Relaxed point defects in BiGaTeO6 (P-31c)

Each is one defect in a periodic cell, named by the atoms that it adds and removes. Nearby atoms may have rearranged, and its site needn't be the most stable one. Unless it was free, the lattice is the bulk crystal's, which may come from another functional.

One O vacancy (Bi8Ga8O47Te8, charge +2), loosely relaxed in r2SCAN+rVV10:
71
Lattice="0 0 9.955 10.3104 0 0 5.1552 8.9291 0" pbc="T T T"
Bi 10.302 8.923 0.007
O 1.647 2.602 1.348
O 7.01 0.033 1.406
O 9.305 1.566 1.381
O 6.831 2.799 1.392
O 4.515 4.532 1.388
O 9.667 4.465 1.374
O 11.91 6.095 1.374
O 6.75 6.249 1.366
O 14.499 7.293 1.35
O 4.154 1.679 1.468
O 9.366 7.22 1.473
Ga 10.281 2.921 2.427
Te 5.145 6.023 2.436
Te 7.716 1.473 2.473
Ga 5.245 3.068 2.487
Te 10.359 5.886 2.475
Ga 12.865 7.442 2.462
Te 2.666 1.673 2.651
Ga 7.8 7.251 2.653
O 3.181 0.016 3.382
O 0.996 1.584 3.546
O 8.68 2.757 3.538
O 11.063 4.407 3.481
O 5.896 4.607 3.507
O 3.587 6.14 3.54
O 6.063 7.378 3.489
O 8.342 0.023 3.568
O 6.139 1.678 3.567
O 8.788 5.978 3.631
O 11.254 7.184 3.582
O 3.583 2.911 3.674
Bi 7.737 4.381 5.013
Bi 12.863 4.598 5.045
Bi 15.391 8.927 5.011
Bi 10.437 8.912 5.054
O 4.246 1.6 6.419
O 9.364 1.709 6.394
O 6.728 2.784 6.406
O 11.912 2.865 6.378
O 4.489 4.391 6.373
O 9.659 4.474 6.372
O 6.828 6.127 6.366
O 11.923 6.201 6.42
O 14.454 7.272 6.399
O 9.344 7.37 6.438
O 7.049 8.899 6.353
O 12.254 8.913 6.455
Ga 2.55 1.485 7.448
Te 10.312 3.019 7.446
Ga 5.166 5.905 7.431
Ga 7.745 1.53 7.515
Te 5.144 2.942 7.476
Ga 10.285 5.99 7.498
Te 12.897 7.432 7.51
Te 7.703 7.458 7.454
O 11.187 1.675 8.505
O 3.545 2.815 8.532
O 8.717 2.889 8.54
O 5.814 4.404 8.533
O 10.986 4.46 8.535
O 13.804 6.094 8.542
O 8.633 6.16 8.54
O 6.076 7.286 8.487
O 6.079 1.643 8.573
O 11.316 7.335 8.592
O 8.277 8.898 8.606
O 13.642 8.899 8.588
Bi 2.589 4.466 9.91
Bi 7.732 4.489 9.928
Bi 15.433 8.917 9.862

One O vacancy (Bi8Ga8O47Te8, charge +1, atomic moments summing to 0.8 μB), loosely relaxed in r2SCAN+rVV10:
71
Lattice="0 0 9.955 10.3104 0 0 5.1552 8.9291 0" pbc="T T T"
Bi 10.31 8.908 0.007
O 7.024 0.051 1.401
O 9.312 1.594 1.377
O 4.228 1.651 1.366
O 1.636 2.778 1.35
O 6.832 2.832 1.396
O 9.648 4.497 1.4
O 4.528 4.551 1.362
O 11.89 6.117 1.39
O 6.766 6.252 1.426
O 14.511 7.305 1.378
O 9.339 7.246 1.512
Ga 10.31 2.948 2.445
Te 2.607 1.497 2.473
Te 7.72 1.501 2.464
Ga 5.175 3.03 2.454
Te 10.34 5.914 2.5
Te 5.144 6.012 2.455
Ga 12.864 7.459 2.475
Ga 7.801 7.291 2.739
O 0.971 1.616 3.55
O 6.138 1.688 3.55
O 3.504 2.797 3.517
O 8.678 2.78 3.537
O 11.034 4.452 3.525
O 5.838 4.57 3.524
O 3.563 6.126 3.532
O 6.049 7.36 3.54
O 8.349 0.048 3.561
O 11.237 7.228 3.58
O 8.428 8.911 3.572
O 8.776 5.969 3.663
Bi 5.223 0.02 4.999
Bi 10.255 0.058 4.988
Bi 7.713 4.362 5.013
Bi 12.893 4.479 4.976
O 4.223 1.622 6.419
O 9.352 1.722 6.402
O 6.724 2.76 6.416
O 11.891 2.857 6.387
O 4.513 4.385 6.369
O 9.637 4.47 6.378
O 6.851 6.12 6.379
O 11.97 6.143 6.379
O 14.5 7.27 6.381
O 9.35 7.379 6.43
O 7.042 8.898 6.377
O 12.28 8.897 6.452
Ga 5.182 5.907 7.429
Ga 2.54 1.49 7.458
Ga 7.74 1.497 7.528
Te 5.141 2.942 7.485
Te 10.294 3.023 7.46
Ga 10.315 5.993 7.459
Te 12.928 7.408 7.467
Te 7.72 7.458 7.462
O 11.177 1.677 8.514
O 3.536 2.825 8.536
O 5.829 4.399 8.533
O 10.972 4.46 8.536
O 3.527 6.098 8.524
O 8.668 6.171 8.54
O 6.106 7.272 8.512
O 11.353 7.298 8.55
O 6.068 1.632 8.579
O 8.698 2.885 8.553
O 8.285 8.908 8.61
O 13.66 8.881 8.585
Bi 7.734 4.512 9.946
Bi 12.883 4.472 9.941
Bi 15.435 8.913 9.873

One Ga vacancy (Bi8Ga7O48Te8, charge -3), loosely relaxed in r2SCAN+rVV10:
71
Lattice="0 0 9.955 10.3104 0 0 5.1552 8.9291 0" pbc="T T T"
Bi 5.158 0 0.086
Bi 10.275 0.072 0.073
Bi 12.845 4.395 0.073
Bi 7.82 4.459 0.076
O 9.264 1.564 1.314
O 1.746 2.776 1.316
O 9.631 4.59 1.301
O 1.896 0.027 1.421
O 7.035 0.048 1.438
O 4.179 1.594 1.446
O 6.815 2.819 1.43
O 4.497 4.495 1.415
O 6.753 6.1 1.423
O 11.925 6.079 1.433
O 4.229 7.26 1.423
O 9.418 7.285 1.445
Te 2.493 1.536 2.489
Te 7.818 1.535 2.489
Ga 5.156 2.941 2.49
Te 5.155 5.95 2.49
Te 10.309 5.855 2.489
Ga 7.764 7.46 2.489
Ga 12.857 7.459 2.489
O 3.276 0.048 3.539
O 6.133 1.593 3.532
O 8.695 6.08 3.545
O 11.203 7.284 3.533
O 8.417 0.026 3.556
O 3.497 2.817 3.551
O 5.815 4.495 3.564
O 3.557 6.099 3.555
O 6.081 7.261 3.556
O 1.046 1.563 3.662
O 8.566 2.772 3.665
O 10.987 4.591 3.679
Bi 5.153 0 4.893
Bi 10.346 0.072 4.906
Bi 7.779 4.394 4.905
Bi 12.801 4.458 4.902
O 4.239 1.675 6.392
O 9.389 1.67 6.402
O 6.752 2.819 6.393
O 11.903 2.831 6.401
O 4.502 4.427 6.384
O 9.649 4.426 6.396
O 6.81 6.141 6.391
O 11.955 6.14 6.391
O 9.322 7.297 6.393
O 14.478 7.293 6.394
O 7.085 8.899 6.382
O 12.23 8.886 6.387
Ga 2.59 1.479 7.465
Ga 7.721 1.48 7.469
Te 5.155 2.991 7.467
Te 10.311 2.976 7.468
Ga 5.156 5.951 7.466
Ga 10.311 5.964 7.467
Te 7.723 7.435 7.466
Te 12.899 7.436 7.468
O 6.072 1.674 8.54
O 11.232 1.668 8.531
O 3.56 2.818 8.541
O 8.719 2.831 8.534
O 5.808 4.427 8.549
O 10.974 4.426 8.539
O 8.667 6.139 8.542
O 13.812 6.14 8.542
O 6.144 7.292 8.54
O 11.301 7.295 8.542
O 8.391 8.886 8.547
O 13.537 8.899 8.552

One Ga vacancy (Bi8Ga7O48Te8, charge -2, atomic moments summing to 0.9 μB), loosely relaxed in r2SCAN+rVV10:
71
Lattice="0 0 9.955 10.3104 0 0 5.1552 8.9291 0" pbc="T T T"
Bi 5.159 0.003 0.08
Bi 10.277 0.073 0.072
Bi 2.541 4.397 0.07
Bi 7.798 4.457 0.062
O 9.276 1.579 1.317
O 1.746 2.782 1.317
O 9.61 4.552 1.335
O 1.894 0.026 1.417
O 7.039 0.052 1.436
O 6.824 2.833 1.42
O 4.501 4.493 1.411
O 6.758 6.088 1.417
O 11.918 6.073 1.431
O 4.228 7.254 1.423
O 9.41 7.258 1.428
O 4.179 1.599 1.456
Te 2.49 1.535 2.488
Te 7.825 1.536 2.489
Ga 5.156 2.947 2.49
Te 5.155 5.947 2.489
Te 10.311 5.872 2.49
Ga 7.76 7.458 2.487
Ga 12.86 7.458 2.488
O 3.278 0.045 3.535
O 6.141 1.605 3.526
O 8.702 6.072 3.548
O 11.205 7.271 3.54
O 8.419 0.025 3.555
O 3.491 2.829 3.558
O 5.812 4.494 3.568
O 11.006 4.556 3.645
O 3.553 6.089 3.559
O 6.083 7.255 3.551
O 1.043 1.568 3.661
O 8.574 2.779 3.664
Bi 5.151 0.004 4.899
Bi 10.344 0.075 4.905
Bi 7.771 4.396 4.91
Bi 12.82 4.455 4.913
O 4.234 1.674 6.389
O 9.388 1.677 6.41
O 6.744 2.821 6.393
O 11.91 2.846 6.4
O 4.479 4.431 6.405
O 9.649 4.432 6.391
O 6.809 6.138 6.393
O 11.962 6.13 6.387
O 9.32 7.294 6.396
O 14.474 7.293 6.387
O 7.082 8.901 6.384
O 12.223 8.888 6.389
Ga 2.586 1.48 7.467
Ga 7.722 1.477 7.468
Te 5.155 2.972 7.469
Te 10.309 2.986 7.468
Ga 5.155 5.971 7.466
Ga 10.311 5.965 7.467
Te 7.721 7.438 7.467
Te 12.9 7.438 7.466
O 6.077 1.672 8.548
O 11.23 1.677 8.53
O 3.566 2.818 8.545
O 8.705 2.848 8.535
O 5.833 4.43 8.536
O 10.968 4.432 8.544
O 8.657 6.129 8.548
O 13.814 6.141 8.542
O 6.143 7.298 8.543
O 11.3 7.294 8.538
O 8.396 8.887 8.546
O 13.543 8.9 8.55

One Te vacancy (Bi8Ga8O48Te7, charge -6), relaxed in r2SCAN+rVV10:
71
Lattice="0 0 9.955 10.3104 0 0 5.1552 8.9291 0" pbc="T T T"
Bi 0.208 0.031 0.132
Bi 5.024 0.158 0.129
Bi 2.503 4.274 0.13
Bi 7.737 4.466 0.067
O 4.302 1.762 1.176
O 11.795 2.85 1.191
O 7.125 8.781 1.163
O 7.057 0.056 1.42
O 6.859 2.849 1.411
O 4.494 4.506 1.447
O 9.582 4.516 1.407
O 6.773 6.031 1.414
O 11.898 6.07 1.435
O 4.261 7.267 1.431
O 9.328 1.627 1.461
O 9.398 7.264 1.462
Te 7.724 1.528 2.486
Ga 10.523 2.842 2.498
Ga 4.931 2.862 2.487
Te 5.197 5.939 2.487
Te 10.279 5.924 2.49
Ga 12.889 7.443 2.48
Ga 7.744 7.697 2.492
O 6.12 1.637 3.513
O 10.971 4.485 3.532
O 3.583 6.094 3.545
O 11.221 7.243 3.548
O 6.088 7.275 3.516
O 8.38 0.056 3.556
O 8.601 2.842 3.564
O 5.885 4.526 3.572
O 8.701 6.029 3.563
O 11.151 1.716 3.786
O 3.641 2.882 3.776
O 8.389 8.794 3.798
Bi 4.982 0.01 4.852
Bi 0.093 0.142 4.855
Bi 2.657 4.313 4.854
Bi 7.731 4.465 4.912
O 4.234 1.67 6.405
O 9.385 1.699 6.388
O 6.762 2.819 6.402
O 11.906 2.84 6.415
O 4.528 4.419 6.375
O 9.653 4.445 6.399
O 6.799 6.135 6.399
O 11.95 6.157 6.401
O 9.307 7.283 6.388
O 14.468 7.268 6.398
O 7.064 8.897 6.406
O 12.254 8.892 6.396
Ga 2.578 1.491 7.445
Ga 7.74 1.429 7.478
Te 5.169 2.979 7.462
Te 10.303 2.989 7.466
Ga 5.105 5.975 7.475
Ga 10.357 5.986 7.479
Te 7.729 7.435 7.462
Te 12.889 7.44 7.479
O 6.081 1.69 8.546
O 11.243 1.673 8.504
O 3.559 2.826 8.497
O 8.716 2.822 8.537
O 5.812 4.432 8.54
O 8.661 6.143 8.536
O 6.157 7.283 8.546
O 8.392 8.905 8.502
O 10.944 4.422 8.561
O 13.817 6.144 8.552
O 11.305 7.285 8.554
O 13.542 8.889 8.556

One Te vacancy (Bi8Ga8O48Te7, charge -5, atomic moments summing to 0.9 μB), loosely relaxed in r2SCAN+rVV10:
71
Lattice="0 0 9.955 10.3104 0 0 5.1552 8.9291 0" pbc="T T T"
Bi 0.178 0.041 0.117
Bi 5.034 0.163 0.122
Bi 2.511 4.259 0.131
Bi 7.732 4.466 0.068
O 4.294 1.761 1.176
O 11.786 2.842 1.188
O 7.087 8.843 1.228
O 7.06 0.051 1.413
O 9.33 1.607 1.447
O 6.848 2.836 1.426
O 4.502 4.516 1.443
O 9.571 4.518 1.419
O 6.777 6.064 1.408
O 11.895 6.067 1.437
O 4.266 7.283 1.429
O 9.394 7.273 1.459
Te 7.721 1.516 2.487
Ga 10.518 2.841 2.5
Ga 4.931 2.865 2.486
Te 5.202 5.948 2.486
Te 10.279 5.928 2.491
Ga 12.889 7.438 2.475
Ga 7.749 7.667 2.495
O 6.108 1.612 3.53
O 10.966 4.487 3.538
O 3.59 6.1 3.541
O 6.1 7.284 3.524
O 8.37 0.049 3.561
O 8.606 2.825 3.558
O 5.89 4.528 3.565
O 8.706 6.061 3.577
O 11.224 7.252 3.552
O 8.446 8.856 3.737
O 11.156 1.688 3.767
O 3.632 2.881 3.769
Bi 5.027 0.01 4.877
Bi 10.385 0.139 4.861
Bi 2.655 4.316 4.853
Bi 7.736 4.468 4.914
O 4.254 1.643 6.398
O 9.376 1.706 6.385
O 6.76 2.821 6.393
O 11.905 2.831 6.415
O 4.524 4.415 6.373
O 9.651 4.446 6.403
O 6.799 6.132 6.404
O 11.942 6.152 6.398
O 9.315 7.292 6.39
O 14.456 7.259 6.399
O 7.077 8.889 6.386
O 12.222 8.897 6.416
Ga 2.577 1.478 7.435
Ga 7.74 1.454 7.477
Te 5.17 2.979 7.458
Te 10.302 2.99 7.465
Ga 5.109 5.97 7.479
Ga 10.351 5.981 7.487
Te 7.728 7.435 7.463
Te 12.888 7.411 7.483
O 11.229 1.649 8.499
O 6.087 1.692 8.545
O 3.555 2.814 8.48
O 8.719 2.824 8.545
O 5.81 4.429 8.54
O 8.659 6.143 8.539
O 6.149 7.295 8.548
O 8.378 8.903 8.515
O 13.573 8.895 8.53
O 10.951 4.416 8.563
O 13.822 6.14 8.565
O 11.312 7.285 8.558

One interstitial Ga atom (Bi8Ga9O48Te8, charge +3), loosely relaxed in r2SCAN+rVV10:
73
Lattice="0 0 9.955 10.3104 0 0 5.1552 8.9291 0" pbc="T T T"
Ga 5.159 2.971 0.121
O 1.979 0.057 1.334
O 9.283 1.669 1.344
O 4.222 7.201 1.342
O 7.038 0.035 1.389
O 4.273 1.708 1.379
O 1.672 2.826 1.4
O 6.699 2.844 1.376
O 4.512 4.371 1.38
O 9.742 4.504 1.394
O 6.765 6.073 1.4
O 11.849 6.178 1.397
O 9.343 7.17 1.399
Te 2.578 1.5 2.444
Te 7.723 1.478 2.442
Te 5.166 5.949 2.446
Ga 10.308 2.946 2.474
Te 10.309 5.95 2.542
Ga 7.709 7.461 2.476
Ga 12.913 7.453 2.471
Ga 5.155 2.982 2.815
O 8.417 0.043 3.516
O 3.304 0.054 3.478
O 0.979 1.603 3.507
O 8.608 2.84 3.468
O 3.543 6.033 3.468
O 6.054 7.283 3.509
O 6.184 1.609 3.601
O 3.456 2.767 3.606
O 10.959 4.484 3.584
O 5.818 4.558 3.613
O 8.708 6.115 3.578
O 11.251 7.256 3.576
Bi 10.307 0.003 4.953
Bi 7.796 4.49 4.974
Bi 12.832 4.505 4.972
Bi 10.306 8.864 4.972
O 9.686 4.413 6.347
O 9.296 7.276 6.35
O 4.186 1.674 6.383
O 9.393 1.656 6.398
O 6.77 2.79 6.385
O 4.517 4.471 6.378
O 11.965 6.175 6.35
O 14.497 7.312 6.398
O 7.055 8.898 6.388
O 11.958 2.875 6.466
O 6.82 6.068 6.461
O 12.172 8.922 6.453
Te 5.155 2.979 7.326
Ga 10.313 5.955 7.377
Te 7.718 7.451 7.45
Ga 2.566 1.477 7.512
Ga 7.747 1.484 7.516
Te 10.31 2.962 7.455
Ga 5.152 5.967 7.512
Te 12.906 7.453 7.452
O 8.708 2.857 8.523
O 13.794 6.115 8.519
O 8.727 6.208 8.546
O 11.321 7.205 8.543
O 8.417 8.89 8.526
O 11.239 1.691 8.569
O 10.878 4.456 8.556
O 6.154 7.28 8.566
O 13.529 8.889 8.577
O 5.998 1.748 8.651
O 3.672 2.857 8.654
O 5.787 4.319 8.656
Bi 0.001 0 9.945
Bi 8.003 4.612 9.936
Bi 12.631 4.625 9.936
Bi 10.296 8.623 9.935

One interstitial Ga atom (Bi8Ga9O48Te8, charge +1), loosely relaxed in r2SCAN+rVV10:
73
Lattice="0 0 9.955 10.3104 0 0 5.1552 8.9291 0" pbc="T T T"
Bi 12.606 4.539 0.024
Bi 10.307 8.716 0.018
Bi 5.168 8.893 0.019
Ga 5.324 3.016 0.08
O 4.652 1.732 1.176
O 7.092 0.041 1.346
O 6.906 2.947 1.32
O 11.834 2.935 1.339
O 4.522 4.359 1.342
O 4.231 7.172 1.34
O 9.322 1.671 1.352
O 9.678 4.571 1.428
O 6.777 6.006 1.433
O 11.829 6.181 1.398
O 6.888 8.779 1.442
O 9.332 7.251 1.493
Te 7.744 1.509 2.403
Te 5.155 5.889 2.434
Te 2.514 1.432 2.48
Ga 10.298 2.994 2.471
Ga 12.922 7.463 2.453
Te 10.306 5.986 2.57
Ga 7.658 7.402 2.569
Ga 5.089 2.919 2.764
O 3.512 5.997 3.428
O 8.443 0.054 3.477
O 6.203 1.608 3.529
O 8.623 2.838 3.491
O 11.222 1.664 3.555
O 5.821 4.489 3.566
O 10.969 4.518 3.582
O 8.711 6.058 3.617
O 5.994 7.165 3.582
O 11.252 7.296 3.576
O 3.547 2.839 3.787
O 8.275 8.79 3.751
Bi 0.003 0.004 4.94
Bi 2.58 4.463 4.943
Bi 10.201 8.883 4.937
Bi 7.759 4.458 4.962
O 6.752 2.758 6.33
O 4.569 4.471 6.347
O 11.954 6.184 6.349
O 4.154 1.653 6.388
O 9.398 1.675 6.365
O 9.656 4.442 6.364
O 9.301 7.337 6.372
O 14.506 7.3 6.359
O 7.008 8.923 6.442
O 12.199 8.905 6.406
O 11.94 2.894 6.474
O 6.85 6.091 6.474
Te 5.151 2.958 7.294
Ga 10.333 5.993 7.382
Te 12.913 7.448 7.434
Ga 2.548 1.512 7.539
Ga 7.748 1.454 7.468
Te 10.291 2.975 7.451
Ga 5.155 5.979 7.489
Te 7.716 7.489 7.472
O 8.68 2.85 8.491
O 13.822 6.12 8.487
O 11.35 7.222 8.542
O 13.538 8.889 8.536
O 3.218 0.004 8.57
O 6.027 1.731 8.577
O 11.223 1.725 8.579
O 3.689 2.882 8.606
O 5.828 4.297 8.62
O 10.829 4.466 8.576
O 8.759 6.279 8.554
O 6.165 7.252 8.587
Bi 8.025 4.633 9.929

One interstitial Ga atom (Bi8Ga9O48Te8, charge +2, atomic moments summing to 0.9 μB), loosely relaxed in r2SCAN+rVV10:
73
Lattice="0 0 9.955 10.3104 0 0 5.1552 8.9291 0" pbc="T T T"
Bi 12.624 4.583 0.001
Bi 10.297 8.675 0.002
Bi 5.167 8.91 0.003
Ga 5.233 2.99 0.099
O 4.473 1.726 1.266
O 6.803 2.898 1.347
O 4.228 7.192 1.346
O 7.064 0.042 1.366
O 9.304 1.674 1.35
O 11.9 2.892 1.375
O 4.52 4.376 1.354
O 9.709 4.539 1.418
O 6.771 6.034 1.42
O 11.84 6.178 1.405
O 9.34 7.204 1.445
O 7.013 8.868 1.37
Te 7.734 1.496 2.419
Te 5.159 5.92 2.44
Te 2.537 1.475 2.464
Ga 10.299 2.973 2.48
Ga 7.683 7.428 2.52
Ga 12.917 7.463 2.464
Te 10.307 5.969 2.565
Ga 5.137 2.953 2.78
O 8.429 0.053 3.497
O 11.243 1.639 3.544
O 8.613 2.841 3.483
O 3.526 6.022 3.453
O 6.025 7.226 3.544
O 6.197 1.611 3.564
O 5.808 4.524 3.593
O 10.967 4.506 3.593
O 8.708 6.083 3.602
O 11.248 7.283 3.578
O 8.378 8.885 3.605
O 3.502 2.799 3.674
Bi 10.304 0.004 4.951
Bi 7.773 4.472 4.972
Bi 12.868 4.481 4.959
Bi 10.26 8.879 4.955
O 4.169 1.676 6.379
O 9.394 1.661 6.383
O 6.763 2.769 6.364
O 9.663 4.425 6.36
O 4.553 4.472 6.363
O 11.964 6.166 6.353
O 9.303 7.306 6.36
O 14.499 7.303 6.378
O 7.039 8.91 6.403
O 12.186 8.904 6.429
O 11.942 2.886 6.468
O 6.838 6.082 6.466
Te 5.155 2.97 7.313
Ga 10.322 5.969 7.378
Te 12.911 7.444 7.444
Ga 2.557 1.497 7.517
Ga 7.745 1.461 7.494
Te 10.296 2.963 7.455
Ga 5.156 5.976 7.499
Te 7.719 7.473 7.457
O 8.693 2.846 8.51
O 13.812 6.115 8.506
O 8.741 6.244 8.549
O 11.335 7.205 8.544
O 8.4 8.915 8.539
O 6.007 1.738 8.618
O 11.233 1.702 8.569
O 3.68 2.875 8.628
O 5.809 4.305 8.644
O 10.849 4.455 8.57
O 6.161 7.272 8.571
O 13.527 8.884 8.558
Bi 8.007 4.617 9.933

One interstitial Bi atom (Bi9Ga8O48Te8, charge +5), loosely relaxed in r2SCAN+rVV10:
73
Lattice="0 0 9.955 10.3104 0 0 5.1552 8.9291 0" pbc="T T T"
Bi 5.173 2.944 0.125
O 2.005 0.03 1.365
O 7.006 0.044 1.403
O 9.298 1.605 1.371
O 1.709 2.785 1.434
O 6.808 2.899 1.432
O 9.812 4.463 1.372
O 6.749 6.036 1.428
O 11.83 6.186 1.381
O 9.316 7.073 1.382
O 4.233 7.195 1.364
O 4.315 1.626 1.516
O 4.447 4.358 1.498
Te 7.745 1.434 2.481
Te 2.544 1.456 2.52
Ga 10.316 2.895 2.468
Te 5.18 5.982 2.505
Ga 7.712 7.433 2.492
Ga 12.913 7.441 2.457
Te 10.315 5.907 2.566
Ga 5.123 2.984 3.052
O 3.317 0.014 3.514
O 8.625 2.82 3.469
O 3.537 6.03 3.483
O 0.952 1.569 3.551
O 6.207 1.606 3.637
O 10.95 4.441 3.59
O 8.715 6.085 3.578
O 11.259 7.209 3.574
O 6.077 7.291 3.553
O 13.544 8.928 3.551
O 3.409 2.731 3.688
O 5.823 4.58 3.671
Bi 7.841 4.481 4.976
Bi 12.785 4.524 4.987
Bi 10.342 8.799 4.973
Bi 15.438 8.909 4.98
O 4.151 1.643 6.287
O 6.795 2.727 6.299
O 4.543 4.476 6.291
O 9.296 7.272 6.346
O 9.401 1.656 6.388
O 9.698 4.414 6.357
O 11.96 6.177 6.367
O 14.501 7.279 6.395
O 7.032 8.881 6.366
O 11.952 2.908 6.49
O 6.86 6.038 6.474
O 12.18 8.882 6.483
Te 5.158 2.946 7.147
Ga 2.526 1.454 7.45
Ga 10.314 5.958 7.355
Te 7.713 7.462 7.439
Ga 7.788 1.442 7.489
Te 10.294 2.949 7.464
Ga 5.167 5.969 7.471
Te 12.937 7.426 7.474
O 5.982 1.672 8.525
O 3.656 2.871 8.526
O 8.675 2.853 8.51
O 5.841 4.291 8.532
O 3.5 6.054 8.51
O 8.416 8.914 8.495
O 11.236 1.694 8.568
O 10.785 4.462 8.6
O 8.786 6.294 8.578
O 11.364 7.128 8.588
O 6.167 7.253 8.562
O 13.556 8.862 8.59
Bi 12.526 4.647 9.922
Bi 8.121 4.671 9.923
Bi 10.261 8.475 9.918
Bi 5.181 8.907 9.953

One interstitial Bi atom (Bi9Ga8O48Te8, charge +3), loosely relaxed in r2SCAN+rVV10:
73
Lattice="0 0 9.955 10.3104 0 0 5.1552 8.9291 0" pbc="T T T"
Bi 5.158 8.927 0.014
Bi 5.161 2.959 0.119
O 9.752 4.493 1.341
O 11.851 6.189 1.344
O 9.327 7.164 1.347
O 1.954 0.058 1.392
O 7.033 0.085 1.433
O 9.298 1.648 1.397
O 1.716 2.806 1.448
O 6.727 6.051 1.447
O 4.23 7.217 1.393
O 4.276 1.564 1.646
O 6.824 2.922 1.635
O 4.4 4.432 1.635
Te 7.756 1.481 2.548
Ga 10.324 2.935 2.473
Te 10.309 5.949 2.497
Ga 7.69 7.454 2.478
Ga 12.913 7.471 2.467
Te 2.566 1.471 2.555
Te 5.147 5.975 2.551
Ga 5.156 2.987 3.026
O 10.936 4.493 3.536
O 8.723 6.128 3.526
O 11.251 7.238 3.523
O 8.42 0.016 3.567
O 0.958 1.615 3.566
O 8.702 2.793 3.579
O 13.841 6.127 3.57
O 6.068 7.3 3.564
O 8.374 8.925 3.591
O 6.208 1.587 3.711
O 3.422 2.763 3.72
O 5.833 4.595 3.727
Bi 10.305 0.005 4.976
Bi 7.845 4.517 4.966
Bi 12.782 4.53 4.966
Bi 10.31 8.811 4.964
O 4.166 1.648 6.194
O 6.798 2.791 6.195
O 4.502 4.498 6.192
O 9.384 1.655 6.398
O 11.888 2.859 6.407
O 9.689 4.425 6.384
O 6.845 6.128 6.407
O 11.959 6.173 6.386
O 9.305 7.277 6.387
O 14.509 7.306 6.4
O 7.049 8.905 6.391
O 12.222 8.871 6.392
Te 5.153 2.978 7.085
Ga 2.563 1.493 7.422
Ga 7.733 1.477 7.424
Ga 5.169 5.957 7.425
Ga 10.314 5.958 7.393
Te 10.294 2.951 7.461
Te 12.927 7.449 7.457
Te 7.714 7.47 7.456
O 5.982 1.646 8.315
O 3.593 2.918 8.324
O 5.873 4.348 8.334
O 8.673 2.862 8.508
O 13.811 6.089 8.506
O 8.431 8.92 8.514
O 11.247 1.699 8.563
O 10.85 4.454 8.589
O 8.741 6.237 8.578
O 11.341 7.182 8.575
O 6.156 7.265 8.561
O 13.52 8.898 8.568
Bi 12.586 4.633 9.914
Bi 8.034 4.652 9.923
Bi 10.307 8.569 9.915

One interstitial Bi atom (Bi9Ga8O48Te8, charge +4, atomic moments summing to 0.9 μB), loosely relaxed in r2SCAN+rVV10:
73
Lattice="0 0 9.955 10.3104 0 0 5.1552 8.9291 0" pbc="T T T"
Bi 0.002 0 0.004
Bi 5.159 2.959 0.118
O 9.77 4.499 1.349
O 1.96 0.062 1.379
O 7.029 0.072 1.428
O 9.29 1.648 1.388
O 1.706 2.817 1.441
O 6.74 6.051 1.438
O 11.838 6.202 1.354
O 9.325 7.148 1.356
O 4.233 7.213 1.383
O 4.28 1.602 1.589
O 6.787 2.905 1.576
O 4.424 4.412 1.574
Te 2.548 1.483 2.533
Te 7.751 1.464 2.528
Ga 10.314 2.934 2.471
Te 10.308 5.949 2.524
Te 5.165 5.98 2.528
Ga 7.693 7.461 2.475
Ga 12.919 7.464 2.467
Ga 5.153 2.983 3.043
O 8.658 2.82 3.535
O 3.533 6.083 3.53
O 8.718 6.131 3.542
O 11.256 7.238 3.541
O 3.254 0.02 3.551
O 8.42 0.015 3.566
O 0.952 1.616 3.561
O 10.935 4.487 3.554
O 6.071 7.3 3.559
O 6.21 1.589 3.697
O 3.421 2.759 3.703
O 5.826 4.592 3.707
Bi 10.308 0.002 4.979
Bi 7.842 4.523 4.97
Bi 12.781 4.528 4.971
Bi 10.311 8.809 4.968
O 4.168 1.651 6.227
O 6.798 2.79 6.231
O 4.509 4.498 6.225
O 9.392 1.657 6.389
O 11.922 2.876 6.437
O 9.7 4.417 6.365
O 6.843 6.096 6.437
O 11.96 6.185 6.371
O 9.294 7.267 6.371
O 14.503 7.311 6.393
O 7.054 8.899 6.382
O 12.191 8.889 6.423
Te 5.154 2.978 7.101
Ga 2.556 1.477 7.438
Ga 7.755 1.477 7.44
Ga 5.158 5.975 7.442
Ga 10.315 5.955 7.368
Te 10.302 2.947 7.458
Te 7.71 7.468 7.455
Te 12.926 7.454 7.456
O 5.995 1.683 8.393
O 3.618 2.893 8.4
O 5.839 4.342 8.41
O 8.681 2.867 8.502
O 13.803 6.091 8.502
O 8.437 8.912 8.509
O 11.245 1.695 8.562
O 10.835 4.46 8.583
O 8.755 6.247 8.575
O 11.342 7.164 8.571
O 6.158 7.27 8.564
O 13.521 8.895 8.572
Bi 8.06 4.657 9.919
Bi 12.566 4.654 9.914
Bi 10.302 8.546 9.914
